Relaxed structures from a DFT study of these cases:
- (cyclopentadienyl)tris(dimethylamido)hafnium adsorbed on a full inhibitor layer of benzenethiol (bound by PhSH → C6H5* + S* + ½ H2; 1.9 per nm²) on bare Ru(0001)
- the reaction [S]* + HfCp(NMe2)3 → NMe2* + [S]Hf(C5H5)(NMe2)2* (HfCp(NMe2)3 = (cyclopentadienyl)tris(dimethylamido)hafnium) at a full inhibitor layer of benzenethiol (bound by PhSH → C6H5* + S* + ½ H2; 1.9 per nm²) on bare Ru(0001)
- the reaction HfCp(NMe2)3 → Hf(C5H5)(NMe2)2* + NMe2* (HfCp(NMe2)3 = (cyclopentadienyl)tris(dimethylamido)hafnium) at a full inhibitor layer of benzenethiol (bound by PhSH → C6H5* + S* + ½ H2; 1.9 per nm²) on bare Ru(0001)
- the reaction HfCp(NMe2)3 → C11H22HfN3* + H* (by C-H scission; HfCp(NMe2)3 = (cyclopentadienyl)tris(dimethylamido)hafnium) at a full inhibitor layer of benzenethiol (bound by PhSH → C6H5* + S* + ½ H2; 1.9 per nm²) on bare Ru(0001)
- (cyclopentadienyl)tris(dimethylamido)hafnium adsorbed on a full inhibitor layer of benzenethiol (bound by PhSH → C6H5* + S* + ½ H2; 1.9 per nm²), less one molecule per cell, on bare Ru(0001)
- the reaction HfCp(NMe2)3 → C11H22HfN3* + H* (by C-H scission; HfCp(NMe2)3 = (cyclopentadienyl)tris(dimethylamido)hafnium) at a full inhibitor layer of benzenethiol (bound by PhSH → C6H5* + S* + ½ H2; 1.9 per nm²), less one molecule per cell, on bare Ru(0001)

They can include metastable forms and reference structures, such as a clean host or a free molecule. Learned potentials proposed many of the starting structures, and made any amorphous part.

A slab (C23H33HfN3Ru100S2), relaxed in r2SCAN+rVV10 with the first 50 atoms held:
162
Lattice="13.485 0 0 -6.7425 11.6784 0 0 0 27.5" pbc="T T F"
Ru 0 1.557 6
Ru 2.697 1.557 6
Ru 5.394 1.557 6
Ru 8.091 1.557 6
Ru 10.788 1.557 6
Ru -1.349 3.893 6
Ru 1.348 3.893 6
Ru 4.045 3.893 6
Ru 6.742 3.893 6
Ru 9.439 3.893 6
Ru -2.697 6.229 6
Ru 0 6.229 6
Ru 2.697 6.229 6
Ru 5.394 6.229 6
Ru 8.091 6.229 6
Ru -4.046 8.564 6
Ru -1.349 8.564 6
Ru 1.348 8.564 6
Ru 4.045 8.564 6
Ru 6.742 8.564 6
Ru -5.394 10.9 6
Ru -2.697 10.9 6
Ru 0 10.9 6
Ru 2.697 10.9 6
Ru 5.394 10.9 6
Ru 1.348 0.779 8.126
Ru 4.045 0.779 8.126
Ru 6.742 0.779 8.126
Ru 9.439 0.779 8.126
Ru 12.136 0.779 8.126
Ru 0 3.114 8.126
Ru 2.697 3.114 8.126
Ru 5.394 3.114 8.126
Ru 8.091 3.114 8.126
Ru 10.788 3.114 8.126
Ru -1.349 5.45 8.126
Ru 1.348 5.45 8.126
Ru 4.045 5.45 8.126
Ru 6.742 5.45 8.126
Ru 9.439 5.45 8.126
Ru -2.697 7.786 8.126
Ru 0 7.786 8.126
Ru 2.697 7.786 8.126
Ru 5.394 7.786 8.126
Ru 8.091 7.786 8.126
Ru -4.046 10.121 8.126
Ru -1.349 10.121 8.126
Ru 1.348 10.121 8.126
Ru 4.045 10.121 8.126
Ru 6.742 10.121 8.126
Ru -0.003 1.568 10.239
Ru 2.694 1.559 10.228
Ru 5.398 1.573 10.242
Ru 10.784 1.55 10.219
Ru 6.742 3.9 10.247
Ru 9.432 3.893 10.245
Ru -2.705 6.223 10.248
Ru 0.01 6.232 10.224
Ru 2.694 6.236 10.247
Ru 8.082 6.232 10.242
Ru -4.045 8.558 10.236
Ru -1.348 8.573 10.232
Ru 1.342 8.568 10.248
Ru 4.049 8.554 10.232
Ru 2.689 10.902 10.249
Ru 5.398 10.897 10.237
Ru 8.094 1.561 10.254
Ru -1.351 3.904 10.258
Ru 1.356 3.889 10.256
Ru 4.048 3.885 10.266
Ru 5.4 6.23 10.251
Ru 6.735 8.562 10.256
Ru -5.381 10.896 10.263
Ru -2.708 10.895 10.257
Ru -0.003 10.9 10.255
Ru 6.769 0.734 12.286
Ru 1.277 0.789 12.348
Ru 4.087 0.778 12.318
Ru 12.111 0.777 12.294
Ru 0.006 3.112 12.275
Ru 5.415 3.127 12.339
Ru 8.092 3.129 12.333
Ru 10.782 3.086 12.304
Ru -1.319 5.407 12.348
Ru 1.368 5.432 12.281
Ru 4.016 5.449 12.273
Ru 6.778 5.486 12.344
Ru -0.024 7.776 12.334
Ru 2.691 7.771 12.325
Ru 8.071 7.815 12.283
Ru -2.733 7.854 12.342
Ru -1.308 10.132 12.287
Ru 4.061 10.111 12.295
Ru 6.748 10.104 12.271
Ru 1.303 10.162 12.295
Ru 9.411 0.777 12.35
Ru 2.694 3.108 12.363
Ru 9.443 5.446 12.374
Ru 5.392 7.771 12.43
Ru -4.076 10.136 12.388
C -2.942 6.063 13.998
C -4.108 11.395 14.032
S 10.798 1.562 14.07
S 6.765 3.937 14.069
C 2.918 9.067 14.32
C 1.369 0.34 14.414
C 3.836 0.455 14.424
C -1.737 5.36 14.434
C -3.027 7.462 14.408
C 3.115 7.618 14.448
C 4.228 9.735 14.414
C 1.304 1.766 14.496
C 2.515 2.564 14.53
C -0.531 6.106 14.534
C 4.579 7.371 14.501
C -0.523 7.552 14.484
C -1.818 8.21 14.501
C 5.25 8.663 14.486
C 3.763 1.867 14.597
H 1.992 9.572 14.589
H -6.221 11.416 14.733
H 0.371 2.228 14.817
H -1.79 4.335 14.783
H -3.964 7.886 14.759
H -1.864 9.241 14.845
H 4.375 10.722 14.845
H -2.027 11.607 14.782
H 0.371 5.596 14.872
H 5.01 6.457 14.894
H 2.385 6.932 14.858
H 6.249 8.835 14.86
H 4.634 2.4 14.959
H 2.461 3.55 14.981
H 0.298 8.07 14.976
H 2.689 11.426 16.089
H 0.976 11.034 16.262
Hf 3.866 8.641 16.662
H 2.709 5.148 16.766
H 7.498 9.536 16.772
C 1.943 11.05 16.792
H 1.683 6.595 16.897
H 6.782 7.918 16.904
N 2.291 9.738 17.313
C 2.484 6.031 17.385
C 6.823 8.906 17.375
N 5.502 9.491 17.5
H 6.186 11.493 17.517
H 8.599 0.107 17.602
N 3.655 6.859 17.605
H 0.298 9.197 17.791
H 5.011 5.251 17.867
C 5.565 10.805 18.11
H 4.567 11.236 18.198
H 2.078 5.664 18.338
C 1.29 9.285 18.263
C 4.653 6.153 18.385
H 7.294 8.776 18.359
H 5.511 6.795 18.584
H 1.561 8.316 18.681
H 1.191 9.996 19.094
H 6.003 10.756 19.117
H 4.243 5.834 19.353

A slab (C23H33HfN3Ru100S2), relaxed in r2SCAN+rVV10 with the first 50 atoms held:
162
Lattice="13.485 0 0 -6.7425 11.6784 0 0 0 27.5" pbc="T T F"
Ru 0 1.557 6
Ru 2.697 1.557 6
Ru 5.394 1.557 6
Ru 8.091 1.557 6
Ru 10.788 1.557 6
Ru -1.349 3.893 6
Ru 1.348 3.893 6
Ru 4.045 3.893 6
Ru 6.742 3.893 6
Ru 9.439 3.893 6
Ru -2.697 6.229 6
Ru 0 6.229 6
Ru 2.697 6.229 6
Ru 5.394 6.229 6
Ru 8.091 6.229 6
Ru -4.046 8.564 6
Ru -1.349 8.564 6
Ru 1.348 8.564 6
Ru 4.045 8.564 6
Ru 6.742 8.564 6
Ru -5.394 10.9 6
Ru -2.697 10.9 6
Ru 0 10.9 6
Ru 2.697 10.9 6
Ru 5.394 10.9 6
Ru 1.348 0.779 8.126
Ru 4.045 0.779 8.126
Ru 6.742 0.779 8.126
Ru 9.439 0.779 8.126
Ru 12.136 0.779 8.126
Ru 0 3.114 8.126
Ru 2.697 3.114 8.126
Ru 5.394 3.114 8.126
Ru 8.091 3.114 8.126
Ru 10.788 3.114 8.126
Ru -1.349 5.45 8.126
Ru 1.348 5.45 8.126
Ru 4.045 5.45 8.126
Ru 6.742 5.45 8.126
Ru 9.439 5.45 8.126
Ru -2.697 7.786 8.126
Ru 0 7.786 8.126
Ru 2.697 7.786 8.126
Ru 5.394 7.786 8.126
Ru 8.091 7.786 8.126
Ru -4.046 10.121 8.126
Ru -1.349 10.121 8.126
Ru 1.348 10.121 8.126
Ru 4.045 10.121 8.126
Ru 6.742 10.121 8.126
Ru 8.098 1.547 10.248
Ru 10.785 1.55 10.22
Ru -0.01 1.564 10.233
Ru 2.692 1.56 10.227
Ru 5.397 1.572 10.238
Ru 6.735 3.899 10.242
Ru 9.441 3.892 10.236
Ru -2.707 6.224 10.242
Ru 0.012 6.227 10.232
Ru 8.079 6.23 10.244
Ru -4.048 8.558 10.23
Ru -1.345 8.569 10.23
Ru 6.748 8.571 10.237
Ru -5.39 10.896 10.248
Ru -0.001 10.895 10.248
Ru 2.693 10.897 10.249
Ru 5.396 10.892 10.238
Ru -1.354 3.899 10.256
Ru 1.358 3.889 10.253
Ru 4.043 3.888 10.271
Ru 2.692 6.231 10.257
Ru 5.396 6.238 10.273
Ru 4.053 8.55 10.26
Ru 1.341 8.564 10.256
Ru -2.707 10.896 10.254
Ru 6.764 0.727 12.282
Ru 1.269 0.778 12.336
Ru 4.084 0.774 12.313
Ru 12.124 0.755 12.305
Ru 0.003 3.112 12.271
Ru 5.422 3.112 12.33
Ru 8.11 3.111 12.302
Ru 10.781 3.092 12.309
Ru -1.329 5.409 12.334
Ru 1.344 5.42 12.286
Ru 6.784 5.442 12.339
Ru 4.009 5.46 12.339
Ru -0.025 7.778 12.332
Ru 2.675 7.792 12.32
Ru 8.051 7.81 12.301
Ru -2.746 7.85 12.331
Ru -1.312 10.128 12.283
Ru 4.042 10.127 12.279
Ru 6.703 10.112 12.304
Ru 1.335 10.158 12.286
Ru 9.389 0.741 12.363
Ru 2.687 3.092 12.356
Ru 9.439 5.448 12.365
Ru 5.343 7.773 12.445
Ru -4.062 10.148 12.365
H 6.686 8.555 13.41
S 10.791 1.545 14.04
C -2.958 6.095 13.993
C -4.099 11.399 14.02
S 6.828 3.832 14.053
C 4.184 7.203 14.07
C 1.371 0.326 14.404
C 3.837 0.47 14.419
C -1.737 5.417 14.424
C -3.066 7.492 14.395
C 1.288 1.749 14.492
C 2.487 2.56 14.523
C -0.547 6.193 14.524
C -0.575 7.632 14.473
C -1.876 8.267 14.48
C 3.744 1.882 14.592
H 2.859 8.979 14.596
H 4.998 5.194 14.721
C 4.182 5.904 14.739
H -4.007 7.907 14.733
C 3.044 7.913 14.664
H -6.208 11.388 14.722
H 0.349 2.2 14.812
H -1.77 4.399 14.797
H -1.946 9.299 14.818
H -2.025 11.633 14.789
H 2.417 3.552 14.95
H 0.371 5.712 14.859
H 0.246 8.182 14.915
H 4.608 2.426 14.955
H 7.827 6.569 15.021
H 4.811 10.211 15.197
H 7.981 9.222 15.339
C 3.123 5.868 15.698
C 2.434 7.076 15.653
H 3.383 11.012 15.874
C 7.508 6.615 16.074
C 4.364 10.584 16.131
H 6.891 5.727 16.251
H 1.616 7.365 16.298
H 2.933 5.058 16.39
N 6.778 7.825 16.386
C 7.611 9.003 16.354
H 5 11.416 16.468
Hf 4.776 7.673 16.57
H 8.406 6.516 16.703
H 7.053 9.873 16.704
H -4.993 8.88 17.002
N 4.271 9.542 17.132
N 4.636 6.671 18.333
H 2.735 10.464 18.253
H 2.527 6.623 18.383
C 3.742 10.04 18.382
H 6.7 6.563 18.71
H 4.377 10.839 18.792
C 3.388 6.28 18.958
H 3.31 5.188 19.07
H 3.689 9.238 19.119
C 5.757 6.26 19.161
H 5.771 5.169 19.302
H 3.3 6.713 19.965
H 5.694 6.714 20.16
